Relaxed structures: P-3m1 MgBr2(0001) on P3121 Te(10-10)

12 cells of MgBr2(0001) on 6 of Te(10-10), with [1-210] along [0001]; the film is strained by +3.8% and +1.2% in the plane and −1.5% along its normal. The learned potential PET-MAD placed the film on the substrate, for up to three pairs of terminations. DFT then relaxed up to 6 Å on each side of the interface, with the rest of the substrate held and the rest of the film rigid, and the same atoms of each slab alone.

The strained slab of P-3m1 MgBr2(0001) alone (72 Br and 36 Mg atoms), relaxed in r2SCAN+rVV10:
108
Lattice="0 11.9007 0 -13.3997 0 0 0 0 28.8" pbc="T T F"
Br -10.823 1.144 6.78
Br -4.122 1.146 6.78
Br -7.472 3.13 6.78
Br -0.773 3.13 6.779
Br -10.822 5.11 6.781
Br -4.122 5.112 6.78
Br -7.473 7.097 6.779
Br -0.773 7.096 6.779
Br -10.823 9.078 6.78
Br -4.122 9.079 6.781
Br -7.473 11.063 6.78
Br -0.772 11.063 6.78
Mg -13.058 1.149 8.251
Mg -6.358 1.149 8.251
Mg -9.708 3.13 8.251
Mg -3.008 3.132 8.252
Mg -13.059 5.115 8.251
Mg -6.358 5.117 8.252
Mg -9.708 7.098 8.251
Mg -3.008 7.098 8.252
Mg -13.059 9.082 8.252
Mg -6.358 9.082 8.252
Mg -9.708 11.065 8.252
Mg -3.008 11.066 8.252
Br -8.591 1.144 9.715
Br -1.891 1.146 9.715
Br -11.941 3.129 9.714
Br -5.241 3.13 9.715
Br -8.592 5.111 9.713
Br -1.892 5.112 9.716
Br -11.941 7.096 9.715
Br -5.24 7.097 9.716
Br -8.592 9.078 9.714
Br -1.892 9.079 9.715
Br -11.942 11.063 9.713
Br -5.241 11.063 9.715
Br -10.849 1.146 12.945
Br -4.149 1.146 12.945
Br -7.499 3.13 12.945
Br -0.799 3.13 12.945
Br -10.849 5.113 12.945
Br -4.149 5.113 12.945
Br -7.499 7.097 12.945
Br -0.799 7.097 12.945
Br -10.849 9.08 12.945
Br -4.149 9.08 12.945
Br -7.499 11.064 12.945
Br -0.799 11.064 12.945
Mg -13.08 1.147 14.41
Mg -6.38 1.147 14.41
Mg -9.73 3.13 14.41
Mg -3.03 3.13 14.41
Mg -13.08 5.114 14.41
Mg -6.38 5.114 14.41
Mg -9.73 7.097 14.41
Mg -3.03 7.097 14.41
Mg -13.08 9.08 14.41
Mg -6.38 9.08 14.41
Mg -9.73 11.064 14.41
Mg -3.03 11.064 14.41
Br -8.613 1.146 15.874
Br -1.913 1.146 15.874
Br -11.963 3.129 15.874
Br -5.263 3.129 15.874
Br -8.613 5.113 15.874
Br -1.913 5.113 15.874
Br -11.963 7.096 15.874
Br -5.263 7.096 15.874
Br -8.613 9.079 15.874
Br -1.913 9.079 15.874
Br -11.963 11.063 15.874
Br -5.263 11.063 15.874
Br -10.867 1.145 19.089
Br -4.168 1.145 19.089
Br -7.518 3.129 19.089
Br -0.818 3.129 19.089
Br -10.867 5.112 19.089
Br -4.168 5.112 19.089
Br -7.518 7.096 19.089
Br -0.818 7.096 19.089
Br -10.867 9.079 19.089
Br -4.168 9.079 19.089
Br -7.518 11.063 19.089
Br -0.818 11.063 19.089
Mg -13.104 1.147 20.551
Mg -6.404 1.147 20.551
Mg -9.754 3.13 20.551
Mg -3.054 3.13 20.551
Mg -13.104 5.113 20.551
Mg -6.404 5.113 20.551
Mg -9.754 7.097 20.551
Mg -3.054 7.097 20.551
Mg -13.104 9.08 20.551
Mg -6.404 9.08 20.551
Mg -9.754 11.064 20.551
Mg -3.054 11.064 20.551
Br -8.637 1.145 22.021
Br -1.937 1.145 22.021
Br -11.987 3.128 22.021
Br -5.287 3.128 22.021
Br -8.637 5.112 22.021
Br -1.937 5.112 22.021
Br -11.987 7.095 22.021
Br -5.287 7.095 22.021
Br -8.637 9.079 22.021
Br -1.937 9.079 22.021
Br -11.987 11.062 22.021
Br -5.287 11.062 22.021
